Relaxed structures from a DFT study of BCl3 adsorbed on a free monolayer of WSe2

They can include metastable forms and reference structures, such as a clean host or a free molecule. Learned potentials proposed many of the starting structures, and made any amorphous part.

A slab (BCl3Se32W16), relaxed in r2SCAN+rVV10 with the first atom held:
52
Lattice="13.1999 0 0 -6.5999 11.4314 0 0 0 24" pbc="T T F"
Se 1.65 0.953 5
Se 4.948 0.953 4.999
Se 8.248 0.953 4.997
Se 11.55 0.953 5
Se 0 3.812 4.998
Se 3.3 3.81 5
Se 6.599 3.811 4.999
Se 9.899 3.811 4.998
Se -1.651 6.669 4.999
Se 1.65 6.669 4.999
Se 4.949 6.668 4.999
Se 8.25 6.668 4.999
Se -3.3 9.527 5
Se -0.001 9.527 4.999
Se 3.3 9.526 4.998
Se 6.6 9.526 4.998
W 0.002 1.908 6.663
W 3.299 1.905 6.665
W 6.598 1.906 6.662
W 9.896 1.907 6.662
W -1.651 4.763 6.663
W 1.65 4.764 6.663
W 4.95 4.763 6.664
W 8.25 4.763 6.664
W -3.301 7.621 6.664
W 0 7.621 6.663
W 3.3 7.622 6.664
W 6.6 7.62 6.662
W -4.951 10.479 6.664
W -1.65 10.479 6.664
W 1.65 10.479 6.662
W 4.95 10.475 6.663
Se 1.649 0.952 8.331
Se 4.95 0.953 8.329
Se 8.247 0.952 8.326
Se 11.549 0.953 8.318
Se 0 3.814 8.327
Se 3.299 3.811 8.329
Se 6.6 3.81 8.329
Se 9.9 3.811 8.33
Se -1.651 6.668 8.328
Se 1.65 6.669 8.328
Se 4.95 6.669 8.329
Se 8.249 6.668 8.328
Se -3.301 9.527 8.328
Se 0 9.527 8.328
Se 3.299 9.527 8.33
Se 6.601 9.524 8.327
B 11.544 0.967 11.693
Cl 9.902 1.547 11.706
Cl -0.333 2.1 11.709
Cl 5.263 10.687 11.71

A slab (BCl3Se32W16), relaxed in r2SCAN+rVV10 with the first atom held:
52
Lattice="13.1999 0 0 -6.5999 11.4314 0 0 0 24" pbc="T T F"
Se 1.65 0.953 5
Se 4.951 0.953 5.001
Se 8.25 0.953 5.002
Se 11.549 0.953 5.001
Se 0 3.812 4.999
Se 3.3 3.812 4.999
Se 6.601 3.811 5.001
Se 9.899 3.811 5.001
Se -1.65 6.67 5.001
Se 1.65 6.67 5
Se 4.95 6.67 5.001
Se 8.25 6.669 5.002
Se -3.3 9.527 5.001
Se 0 9.527 5.002
Se 3.3 9.527 5.002
Se 6.6 9.527 5.001
W 0 1.906 6.664
W 3.3 1.906 6.664
W 6.6 1.907 6.666
W 9.9 1.907 6.666
W -1.651 4.765 6.664
W 1.65 4.765 6.664
W 4.951 4.765 6.664
W 8.25 4.764 6.666
W -3.3 7.622 6.666
W 0 7.622 6.666
W 3.3 7.622 6.666
W 6.6 7.622 6.666
W -4.95 10.479 6.664
W -1.65 10.48 6.666
W 1.65 10.48 6.667
W 4.95 10.48 6.666
Se 1.65 0.953 8.327
Se 4.949 0.954 8.331
Se 8.25 0.954 8.331
Se 11.551 0.954 8.331
Se -0.001 3.812 8.326
Se 3.301 3.812 8.326
Se 6.599 3.812 8.331
Se 9.901 3.812 8.331
Se -1.65 6.669 8.331
Se 1.65 6.668 8.33
Se 4.95 6.669 8.331
Se 8.25 6.669 8.331
Se -3.3 9.528 8.331
Se 0 9.527 8.331
Se 3.3 9.527 8.331
Se 6.6 9.528 8.331
Cl 0.148 1.996 11.716
Cl 3.163 1.999 11.713
B 1.655 2.868 11.713
Cl 1.654 4.608 11.711
